Relaxed structures: Pnnm CuSe2(010) on P42/mnm CrO2(110)

3 cells of CuSe2(010) on 3 of CrO2(110), with [101] along [1-10]; the film is strained by +1.4% and −4.3% in the plane and +2.4% along its normal. The learned potential PET-MAD placed the film on the substrate, for up to three pairs of terminations. DFT then relaxed up to 6 Å on each side of the interface, with the rest of the substrate held and the rest of the film rigid, and the same atoms of each slab alone.

The interface (24 Cr, 12 Cu, 48 O and 24 Se atoms), relaxed in r2SCAN+rVV10:
108
Lattice="0 6.2314 0 -8.7424 0 0 0 0 38.4" pbc="T T F"
O -5.828 0 6.88
O -2.914 0 6.88
O 0 0 6.88
Cr -7.285 0 8.11
Cr -4.371 0 8.11
Cr -1.457 0 8.11
O -7.285 1.886 8.11
O -4.371 1.886 8.11
O -1.457 1.886 8.11
Cr -5.828 3.116 8.11
Cr -2.914 3.116 8.11
Cr 0 3.116 8.11
O -7.285 4.346 8.11
O -4.371 4.346 8.11
O -1.457 4.346 8.11
O -5.828 0 9.34
O -2.914 0 9.34
O 0 0 9.34
O -5.828 3.116 9.996
O -2.914 3.116 9.996
O 0 3.116 9.996
Cr -5.828 0 11.226
Cr -2.914 0 11.226
Cr 0 0 11.226
O -7.285 1.23 11.226
O -4.371 1.23 11.226
O -1.457 1.23 11.226
Cr -7.285 3.116 11.226
Cr -4.371 3.116 11.226
Cr -1.457 3.116 11.226
O -7.285 5.002 11.226
O -4.371 5.002 11.226
O -1.457 5.002 11.226
O -5.828 3.116 12.456
O -2.914 3.116 12.456
O 0 3.116 12.456
O -5.828 0 13.112
O -2.914 0 13.112
O 0 0 13.112
Cr -4.352 0.003 14.322
Cr -1.476 0.002 14.324
O -7.283 1.883 14.345
O -4.373 1.886 14.344
O -1.461 1.886 14.345
Cr -2.916 3.117 14.332
Cr -7.286 6.229 14.281
Cr -5.828 3.114 14.351
Cr -0.001 3.111 14.352
O -7.286 4.345 14.36
O -4.374 4.346 14.354
O -1.457 4.345 14.359
O -8.735 0.011 15.56
O -5.834 0.005 15.559
O -2.918 0.004 15.583
O -2.927 3.097 16.242
O -5.821 3.092 16.278
O -0.002 3.09 16.265
Cr -8.741 6.215 17.308
Cr -5.827 6.203 17.3
Cr -7.274 3.106 17.441
Cr -1.502 3.105 17.45
Cr -4.344 3.088 17.488
O -7.28 5.014 17.543
O -1.42 5.01 17.524
Cr -2.91 6.222 17.454
O -7.277 1.182 17.649
O -4.41 1.188 17.566
O -1.414 1.192 17.585
O -4.422 5.004 17.576
O -2.909 3.09 18.688
O -0.018 3.147 18.782
O -5.853 3.114 18.863
Se -5.943 1.834 20.132
Se -3.026 5.799 20.142
Se -0.185 3.545 20.479
Cu -2.636 3.309 20.617
Cu -8.183 1.408 21.262
Cu -5.131 5.482 21.262
Se -7.483 5.404 21.385
Se -1.876 1.127 21.499
Se -4.749 3.078 21.737
Se -4.742 0.101 23.526
Se -1.791 4.257 23.467
Se -7.654 2.172 23.561
Cu -2.372 0.333 24.21
Cu -5.259 2.429 24.279
Cu -8.21 4.501 24.276
Se -0.028 0.578 24.894
Se -2.852 2.703 24.877
Se -5.833 4.742 24.905
Se -5.822 1.634 26.727
Se -8.736 3.711 26.727
Se -2.908 5.788 26.727
Cu -8.195 1.378 27.459
Cu -2.366 3.455 27.459
Cu -5.281 5.533 27.459
Se -1.832 1.103 28.117
Se -4.746 3.18 28.117
Se -7.66 5.257 28.117
Se -4.776 0.02 30.049
Se -7.691 2.098 30.049
Se -1.862 4.175 30.049
Cu -2.339 0.381 30.428
Cu -5.253 2.458 30.428
Cu -8.167 4.535 30.428
Se -0.065 0.504 31.376
Se -2.979 2.581 31.376
Se -5.893 4.658 31.376

The strained slab of Pnnm CuSe2(010) alone (12 Cu and 24 Se atoms), relaxed in r2SCAN+rVV10:
36
Lattice="0 6.2314 0 -8.7424 0 0 0 0 25.6" pbc="T T F"
Se -5.909 2.071 7.234
Se -0.081 4.149 7.234
Se -2.995 6.226 7.233
Cu -8.178 1.957 8.168
Cu -2.35 4.034 8.168
Cu -5.264 6.112 8.169
Se -1.852 1.63 8.51
Se -4.767 3.707 8.512
Se -7.681 5.784 8.512
Se -4.746 0.618 10.502
Se -7.661 2.695 10.502
Se -1.833 4.773 10.502
Cu -2.381 0.871 11.192
Cu -5.295 2.949 11.188
Cu -8.209 5.026 11.187
Se -0.017 1.118 11.86
Se -2.931 3.196 11.859
Se -5.845 5.272 11.859
Se -2.928 0.085 13.673
Se -5.843 2.162 13.673
Se -0.014 4.239 13.673
Cu -8.215 1.906 14.405
Cu -2.387 3.983 14.405
Cu -5.301 6.06 14.405
Se -1.852 1.63 15.062
Se -4.767 3.707 15.062
Se -7.681 5.785 15.062
Se -4.797 0.548 16.995
Se -7.711 2.625 16.995
Se -1.883 4.702 16.995
Cu -2.36 0.908 17.373
Cu -5.274 2.985 17.373
Cu -8.188 5.063 17.373
Se -0.085 1.032 18.322
Se -2.999 3.109 18.322
Se -5.913 5.186 18.322
